Relaxed surfaces of Co13Ir2 (P-1)

Miller indices refer to the conventional cell with roughly a = 4.4 Å, b = 5.7 Å, c = 7.6 Å, alpha = 72.5°, beta = 73.5°, gamma = 82.8°. A slab's termination, or an adsorbate's site, needn't be the most stable one. Unless it was free, the lattice is the bulk crystal's, which may come from another functional.

A (1-21) slab with H added as an adsorbate (Co65HIr10, net moment 131 μB), relaxed in r2SCAN with the first 45 atoms held:
76
Lattice="7.5934 0 0 1.2924 10.9574 0 0 0 22.6691" pbc="T T F"
Ir 5.106 8.761 5.935
Co 2.491 0.048 5.977
Co 5.097 0.012 6.012
Co 1.218 2.206 6.032
Ir 3.797 2.22 5.952
Co 2.468 4.411 5.985
Co 5.135 4.392 5.989
Co 3.782 6.592 5.973
Co 2.482 8.768 5.999
Co 7.569 0.002 6.053
Co 6.357 2.185 6.065
Co 7.594 4.381 6.07
Co 1.246 6.58 6.051
Co 6.36 6.552 6.056
Co 7.63 8.76 6.066
Co 6.317 0.725 8.014
Co 1.202 0.77 7.968
Co 3.828 0.751 7.972
Co 2.467 2.92 7.974
Co 5.101 2.901 8.025
Co 7.572 2.936 8.016
Co 1.223 5.114 7.991
Ir 3.816 5.112 7.954
Co 6.365 5.111 8.024
Co 2.484 7.326 7.961
Co 5.119 7.312 8.016
Co 7.591 7.312 8.012
Co 1.234 9.512 8.018
Ir 3.778 9.519 8.009
Co 6.374 9.514 8.024
Ir 2.53 1.464 10.052
Co 5.072 1.471 10.082
Co 7.529 1.476 10.053
Co 1.205 3.686 10.059
Co 3.82 3.658 10.11
Co 6.31 3.672 10.085
Ir 2.496 5.88 10.118
Co 5.09 5.868 10.116
Co 7.547 5.873 10.087
Co 3.839 8.049 10.088
Co 6.331 8.046 10.082
Co 1.21 8.076 10.053
Co 5.108 10.226 10.116
Co 2.48 10.252 10.081
Co 7.581 10.255 10.087
Co 7.499 0.031 12.149
Co 7.52 4.445 12.138
Co 5.086 8.787 12.149
Co 7.538 8.786 12.144
Co 2.547 0.019 12.217
Co 5.025 0.035 12.164
Ir 1.218 2.232 12.216
Co 3.807 2.229 12.163
Co 6.256 2.235 12.153
Co 2.561 4.418 12.199
Co 5.048 4.4 12.157
Co 1.197 6.595 12.194
Co 3.823 6.571 12.2
Co 6.301 6.617 12.156
Ir 2.54 8.78 12.156
Co 6.274 0.785 14.111
Co 5.021 2.959 14.137
Co 3.803 5.156 14.136
Co 6.258 5.154 14.1
Co 5.053 7.343 14.115
Co 6.28 9.546 14.101
Co 1.226 0.746 14.195
Co 3.781 0.762 14.16
Co 2.552 2.935 14.229
Co 7.484 2.948 14.174
Ir 1.223 5.121 14.213
Co 2.529 7.294 14.192
Co 7.522 7.329 14.158
Ir 1.209 9.531 14.236
Co 3.836 9.533 14.165
H 3.812 2.213 15.195

A (1-21) slab with H added as an adsorbate (Co65HIr10, net moment 131.1 μB), relaxed in r2SCAN with the first 45 atoms held:
76
Lattice="7.5934 0 0 1.2924 10.9574 0 0 0 22.6691" pbc="T T F"
Ir 5.106 8.761 5.935
Co 2.491 0.048 5.977
Co 5.097 0.012 6.012
Co 1.218 2.206 6.032
Ir 3.797 2.22 5.952
Co 2.468 4.411 5.985
Co 5.135 4.392 5.989
Co 3.782 6.592 5.973
Co 2.482 8.768 5.999
Co 7.569 0.002 6.053
Co 6.357 2.185 6.065
Co 7.594 4.381 6.07
Co 1.246 6.58 6.051
Co 6.36 6.552 6.056
Co 7.63 8.76 6.066
Co 6.317 0.725 8.014
Co 1.202 0.77 7.968
Co 3.828 0.751 7.972
Co 2.467 2.92 7.974
Co 5.101 2.901 8.025
Co 7.572 2.936 8.016
Co 1.223 5.114 7.991
Ir 3.816 5.112 7.954
Co 6.365 5.111 8.024
Co 2.484 7.326 7.961
Co 5.119 7.312 8.016
Co 7.591 7.312 8.012
Co 1.234 9.512 8.018
Ir 3.778 9.519 8.009
Co 6.374 9.514 8.024
Ir 2.53 1.464 10.052
Co 5.072 1.471 10.082
Co 7.529 1.476 10.053
Co 1.205 3.686 10.059
Co 3.82 3.658 10.11
Co 6.31 3.672 10.085
Ir 2.496 5.88 10.118
Co 5.09 5.868 10.116
Co 7.547 5.873 10.087
Co 3.839 8.049 10.088
Co 6.331 8.046 10.082
Co 1.21 8.076 10.053
Co 5.108 10.226 10.116
Co 2.48 10.252 10.081
Co 7.581 10.255 10.087
Co 6.249 2.235 12.14
Co 7.514 4.445 12.14
Co 7.538 8.789 12.143
Co 2.541 0.017 12.212
Co 5.02 0.037 12.162
Co 7.506 0.033 12.156
Ir 1.202 2.23 12.213
Co 3.797 2.228 12.185
Co 2.553 4.415 12.195
Co 5.043 4.409 12.151
Co 1.197 6.594 12.193
Co 3.822 6.569 12.205
Co 6.302 6.622 12.155
Ir 2.539 8.782 12.156
Co 5.085 8.789 12.153
Co 6.263 0.786 14.107
Co 5.039 2.971 14.097
Co 3.796 5.131 14.135
Co 6.259 5.165 14.101
Co 5.055 7.344 14.117
Co 6.287 9.551 14.1
Co 1.264 0.757 14.245
Co 3.777 0.767 14.159
Co 2.548 2.924 14.225
Co 7.474 2.958 14.181
Ir 1.225 5.124 14.212
Co 2.533 7.293 14.189
Co 7.523 7.333 14.157
Ir 1.212 9.545 14.236
Co 3.836 9.51 14.172
H 2.567 1.467 15.203

A (1-21) slab with S added as an adsorbate (Co65Ir10S, net moment 130.7 μB), relaxed in r2SCAN with the first 45 atoms held:
76
Lattice="7.5934 0 0 1.2924 10.9574 0 0 0 22.6691" pbc="T T F"
Ir 5.106 8.761 5.935
Co 2.491 0.048 5.977
Co 5.097 0.012 6.012
Co 1.218 2.206 6.032
Ir 3.797 2.22 5.952
Co 2.468 4.411 5.985
Co 5.135 4.392 5.989
Co 3.782 6.592 5.973
Co 2.482 8.768 5.999
Co 7.569 0.002 6.053
Co 6.357 2.185 6.065
Co 7.594 4.381 6.07
Co 1.246 6.58 6.051
Co 6.36 6.552 6.056
Co 7.63 8.76 6.066
Co 6.317 0.725 8.014
Co 1.202 0.77 7.968
Co 3.828 0.751 7.972
Co 2.467 2.92 7.974
Co 5.101 2.901 8.025
Co 7.572 2.936 8.016
Co 1.223 5.114 7.991
Ir 3.816 5.112 7.954
Co 6.365 5.111 8.024
Co 2.484 7.326 7.961
Co 5.119 7.312 8.016
Co 7.591 7.312 8.012
Co 1.234 9.512 8.018
Ir 3.778 9.519 8.009
Co 6.374 9.514 8.024
Ir 2.53 1.464 10.052
Co 5.072 1.471 10.082
Co 7.529 1.476 10.053
Co 1.205 3.686 10.059
Co 3.82 3.658 10.11
Co 6.31 3.672 10.085
Ir 2.496 5.88 10.118
Co 5.09 5.868 10.116
Co 7.547 5.873 10.087
Co 3.839 8.049 10.088
Co 6.331 8.046 10.082
Co 1.21 8.076 10.053
Co 5.108 10.226 10.116
Co 2.48 10.252 10.081
Co 7.581 10.255 10.087
Co 5.035 0.027 12.141
Co 6.257 2.232 12.147
Co 5.049 4.409 12.145
Co 7.524 4.44 12.141
Co 7.545 8.779 12.145
Co 2.54 0.007 12.187
Co 7.497 0.025 12.208
Ir 1.21 2.224 12.216
Co 3.806 2.227 12.17
Co 2.556 4.422 12.188
Co 1.2 6.59 12.191
Co 3.827 6.576 12.195
Co 6.302 6.613 12.153
Ir 2.532 8.784 12.156
Co 5.086 8.785 12.151
Co 3.783 0.767 14.093
Co 5.021 2.973 14.096
Co 3.811 5.138 14.13
Co 6.262 5.15 14.101
Co 5.057 7.324 14.115
Co 7.529 7.323 14.148
Co 6.268 9.531 14.088
Co 6.208 0.833 14.176
Co 2.572 2.94 14.18
Co 7.486 2.968 14.197
Ir 1.236 5.121 14.215
Co 2.545 7.287 14.183
Co 3.866 9.53 14.152
Co 1.329 0.802 14.253
Ir 1.224 9.472 14.318
S 7.511 0.214 15.856

A (1-21) slab with S added as an adsorbate (Co65Ir10S, net moment 130.5 μB), relaxed in r2SCAN with the first 45 atoms held:
76
Lattice="7.5934 0 0 1.2924 10.9574 0 0 0 22.6691" pbc="T T F"
Ir 5.106 8.761 5.935
Co 2.491 0.048 5.977
Co 5.097 0.012 6.012
Co 1.218 2.206 6.032
Ir 3.797 2.22 5.952
Co 2.468 4.411 5.985
Co 5.135 4.392 5.989
Co 3.782 6.592 5.973
Co 2.482 8.768 5.999
Co 7.569 0.002 6.053
Co 6.357 2.185 6.065
Co 7.594 4.381 6.07
Co 1.246 6.58 6.051
Co 6.36 6.552 6.056
Co 7.63 8.76 6.066
Co 6.317 0.725 8.014
Co 1.202 0.77 7.968
Co 3.828 0.751 7.972
Co 2.467 2.92 7.974
Co 5.101 2.901 8.025
Co 7.572 2.936 8.016
Co 1.223 5.114 7.991
Ir 3.816 5.112 7.954
Co 6.365 5.111 8.024
Co 2.484 7.326 7.961
Co 5.119 7.312 8.016
Co 7.591 7.312 8.012
Co 1.234 9.512 8.018
Ir 3.778 9.519 8.009
Co 6.374 9.514 8.024
Ir 2.53 1.464 10.052
Co 5.072 1.471 10.082
Co 7.529 1.476 10.053
Co 1.205 3.686 10.059
Co 3.82 3.658 10.11
Co 6.31 3.672 10.085
Ir 2.496 5.88 10.118
Co 5.09 5.868 10.116
Co 7.547 5.873 10.087
Co 3.839 8.049 10.088
Co 6.331 8.046 10.082
Co 1.21 8.076 10.053
Co 5.108 10.226 10.116
Co 2.48 10.252 10.081
Co 7.581 10.255 10.087
Co 5.028 0.027 12.144
Co 6.256 2.231 12.14
Co 5.049 4.406 12.146
Co 7.52 4.438 12.136
Co 5.083 8.784 12.14
Co 7.544 8.781 12.134
Co 2.539 0.014 12.2
Co 7.502 0.029 12.153
Ir 1.213 2.229 12.212
Co 3.804 2.231 12.173
Co 2.558 4.426 12.187
Co 1.199 6.591 12.192
Co 3.824 6.575 12.195
Co 6.302 6.61 12.153
Ir 2.535 8.779 12.175
Co 3.791 0.767 14.106
Co 6.265 0.785 14.103
Co 5.032 2.959 14.097
Co 3.813 5.122 14.128
Co 6.266 5.141 14.1
Co 5.075 7.324 14.109
Co 7.511 7.308 14.142
Co 6.297 9.545 14.08
Co 1.261 0.785 14.199
Co 2.569 2.925 14.183
Co 7.477 2.94 14.182
Ir 1.229 5.102 14.206
Co 3.904 9.554 14.209
Co 2.563 7.24 14.259
Ir 1.183 9.557 14.301
S 2.661 8.79 15.866
